Relaxed structures: Cmc21 SrBi2Ta2O9(100) on Cmcm Sr3Sn2O7(100)

1 cell of SrBi2Ta2O9(100) on 1 of Sr3Sn2O7(100), with [001] along [001]; the film is strained by +4.7% and +3.5% in the plane and −2.9% along its normal. The learned potential PET-MAD placed the film on the substrate, for up to three pairs of terminations. DFT then relaxed up to 6 Å on each side of the interface, with the rest of the substrate held and the rest of the film rigid, and the same atoms of each slab alone.

The interface (8 Bi, 64 O, 8 Sn, 16 Sr and 8 Ta atoms), relaxed in r2SCAN+rVV10:
104
Lattice="5.7091 0 0 0 5.7909 0 0 0 57.6" pbc="T T F"
O 1.438 1.78 7.002
O 4.27 4.007 7.002
Sr 4.271 1.554 7.222
Sr 1.43 4.234 7.223
O 5.701 0.005 8.746
O 2.845 5.782 8.759
Sn 1.426 1.437 9
Sn 4.282 4.35 9.001
O 0.005 2.9 9.31
O 2.86 2.887 9.318
O 1.421 1.052 11.02
Sr 4.281 1.466 11.03
Sr 1.431 4.325 11.029
O 4.282 4.738 11.019
O 0 2.896 12.74
O 2.854 2.896 12.74
Sn 1.427 1.442 13.036
Sn 4.282 4.349 13.036
O 0 0 13.278
O 2.854 0 13.278
Sr 4.282 1.51 14.851
Sr 1.427 4.281 14.851
O 1.427 1.758 15.062
O 4.282 4.033 15.062
O 4.282 1.137 17.234
O 1.427 4.654 17.234
Sr 1.427 1.386 17.446
Sr 4.282 4.405 17.446
O 0 2.896 19.019
O 2.854 2.896 19.019
Sn 4.282 1.453 19.261
Sn 1.427 4.338 19.261
O 0 0 19.556
O 2.854 0 19.556
Sr 1.382 1.447 21.264
O 4.327 1.823 21.278
O 1.471 3.969 21.279
Sr 4.239 4.345 21.264
O 2.75 0.131 22.983
O 5.604 5.661 22.984
Sn 4.312 1.435 23.298
Sn 1.458 4.357 23.298
O 0.158 2.762 23.491
O 3.013 3.03 23.49
Sr 1.576 1.442 25.086
Sr 4.432 4.35 25.087
O 4.207 0.956 25.34
O 1.352 4.836 25.339
O 0.096 2.789 26.497
O 2.95 3.004 26.495
Bi 4.285 1.803 27.513
Bi 1.433 3.989 27.515
O 1.657 1.902 28.587
O 4.506 3.895 28.585
O 3.048 0.012 30.37
Ta 1.452 1.455 30.399
Ta 4.307 4.34 30.398
O 0.194 5.784 30.367
O 0.139 2.83 30.778
O 2.994 2.967 30.781
O 1.69 1.206 32.412
Sr 4.317 1.423 32.412
Sr 1.463 4.372 32.413
O 4.549 4.593 32.412
O 0.126 2.82 34.077
O 2.983 2.975 34.079
O 3.061 0.022 34.436
Ta 1.449 1.452 34.431
Ta 4.304 4.342 34.429
O 0.209 5.772 34.441
O 4.572 3.981 36.25
O 1.713 1.816 36.25
Bi 3.938 1.694 37.224
Bi 1.082 4.106 37.22
O 2.804 0.144 38.382
O 5.654 5.658 38.377
O 5.654 2.757 38.459
O 2.801 3.039 38.466
Bi 1.082 1.204 39.619
Bi 3.938 4.593 39.622
O 4.571 1.092 40.591
O 1.721 4.708 40.592
Ta 4.303 1.448 42.413
O 0.208 2.879 42.403
O 3.058 2.915 42.402
Ta 1.448 4.348 42.414
O 2.985 0.078 42.767
O 0.129 5.718 42.764
Sr 1.463 1.477 44.431
O 4.549 1.697 44.431
O 1.69 4.101 44.43
Sr 4.317 4.319 44.43
O 2.997 0.072 46.025
O 0.141 5.721 46.026
Ta 4.303 1.436 46.431
Ta 1.448 4.357 46.433
O 0.196 2.897 46.48
O 3.049 2.896 46.474
O 4.494 0.904 48.233
O 1.641 4.894 48.233
Bi 1.381 0.892 49.46
Bi 4.235 4.917 49.474
O 2.955 0.239 50.601
O 0.103 5.581 50.603

The strained slab of Cmc21 SrBi2Ta2O9(100) alone (8 Bi, 36 O, 4 Sr and 8 Ta atoms), relaxed in r2SCAN+rVV10:
56
Lattice="5.7091 0 0 0 5.7909 0 0 0 38.4" pbc="T T F"
O 0.111 2.719 7.022
O 2.964 3.104 7.023
Bi 4.26 2.018 8.146
Bi 1.406 3.794 8.156
O 1.65 2.007 9.392
O 4.503 3.797 9.392
O 3.057 0.016 11.144
O 0.203 5.787 11.142
Ta 1.453 1.463 11.188
Ta 4.308 4.339 11.188
O 0.143 2.825 11.597
O 2.998 2.978 11.599
O 1.693 1.208 13.191
Sr 4.32 1.426 13.191
Sr 1.466 4.375 13.192
O 4.551 4.596 13.192
O 0.129 2.823 14.856
O 2.986 2.978 14.858
O 3.063 0.025 15.215
Ta 1.451 1.455 15.21
Ta 4.307 4.345 15.208
O 0.212 5.775 15.22
O 1.716 1.819 17.029
O 4.574 3.984 17.029
Bi 3.941 1.697 18.003
Bi 1.085 4.109 17.999
O 2.806 0.147 19.162
O 5.657 2.76 19.239
O 2.804 3.042 19.245
O 5.657 5.661 19.156
Bi 1.085 1.207 20.399
Bi 3.941 4.596 20.401
O 4.574 1.095 21.37
O 1.724 4.711 21.371
Ta 4.306 1.451 23.192
O 0.21 2.882 23.182
O 3.061 2.918 23.182
Ta 1.451 4.351 23.193
O 2.988 0.081 23.546
O 0.132 5.722 23.543
Sr 1.466 1.48 25.21
O 4.551 1.7 25.21
O 1.693 4.104 25.209
Sr 4.32 4.322 25.21
O 2.999 0.075 26.804
O 0.144 5.724 26.805
Ta 4.306 1.439 27.21
Ta 1.451 4.36 27.212
O 0.199 2.901 27.259
O 3.051 2.899 27.253
O 4.496 0.907 29.012
O 1.644 4.898 29.012
Bi 1.384 0.895 30.239
Bi 4.237 4.92 30.253
O 2.957 0.242 31.38
O 0.106 5.584 31.382
